Relaxed structures from a DFT study of the aqueous cleavage of the Ge-Cl bond of Ge(OH)3-Cl by H2O2 (keeping its O-O bond); 3 further explicit waters

They can include metastable forms and fragments. Learned potentials proposed many of the starting structures.

The reactants' complex (1 Cl, 1 Ge, 11 H and 8 O atoms, singlet), relaxed in B3LYP-D4 in a continuum of water:
21
pbc="F F F"
O 1.216 1.099 2.109
Ge 0.488 -0.465 1.747
O -1.204 -0.218 1.267
O 1.39 -1.424 0.569
Cl 0.573 -1.534 3.629
O -0.478 1.365 -1.57
O -1.564 1.66 -0.673
O 1.559 2.528 -0.208
O -0.058 -1.34 -1.726
O -2.11 -2.284 -0.161
H 1.36 1.637 1.289
H -1.594 -1.031 0.829
H 0.285 -1.599 -2.595
H -1.419 -2.116 -0.844
H 0.299 1.812 -1.137
H -1.455 0.977 0.042
H 2.44 2.412 -0.602
H -0.22 -0.364 -1.768
H 0.926 -1.448 -0.31
H 1.454 3.488 -0.102
H -1.891 -3.152 0.214

The products' complex (1 Cl, 1 Ge, 11 H and 8 O atoms, singlet), relaxed in B3LYP-D4 in a continuum of water:
21
pbc="F F F"
O -0.894 -2.719 -2.418
Ge -0.644 -1.388 -1.287
O -0.559 0.041 -2.293
O -1.955 -1.182 -0.081
Cl 2.75 1.273 0.288
O 0.797 -1.638 -0.215
O 2.013 -1.426 -0.979
O 0.827 0.347 2.589
O -0.083 2.13 -0.594
O -1.303 0.946 1.355
H -0.829 -3.591 -1.995
H -0.406 0.862 -1.759
H -2.174 -1.992 0.412
H -0.913 1.506 0.596
H 1.518 0.63 1.94
H 2.306 -0.542 -0.622
H -0.471 0.682 1.926
H -0.191 3.07 -0.808
H 0.871 1.999 -0.349
H 0.979 0.886 3.382
H -1.639 0.106 0.914

An intermediate (1 Cl, 1 Ge, 11 H and 8 O atoms, singlet), relaxed in B3LYP-D4 in a continuum of water:
21
pbc="F F F"
O 0.691 -1.731 -0.534
Ge -0.634 -1.279 0.611
O -2.174 -2.201 0.643
O -0.442 0.155 1.693
Cl 0.315 -2.703 2.29
O -2.493 0.519 -0.401
O -1.299 -0.181 -0.81
O 0.377 2.612 0.84
O 2.253 0.09 -1.845
O 0.274 1.684 -1.543
H 1.251 -2.419 -0.139
H -2.143 -2.889 1.327
H -0.106 -0.113 2.564
H -3.195 -0.03 -0.794
H 3.034 0.306 -1.312
H 0.111 1.747 1.245
H 1.267 2.797 1.178
H 1.781 -0.625 -1.348
H 1.142 1.161 -1.71
H -0.403 0.938 -1.317
H 0.392 2.161 -0.64

A reactant or product on its own (1 Ge, 4 H and 5 O atoms, singlet), relaxed in B3LYP-D4 in a continuum of water:
10
pbc="F F F"
O 1.35 1.411 1.067
O -0.034 0.975 1.038
Ge -0.219 -0.277 -0.27
O -1.941 -0.681 -0.231
O 0.751 -1.719 0.019
O 0.413 0.297 -1.817
H 1.686 0.96 1.864
H -2.515 0.086 -0.402
H 0.542 -2.154 0.863
H -0.032 1.101 -2.132
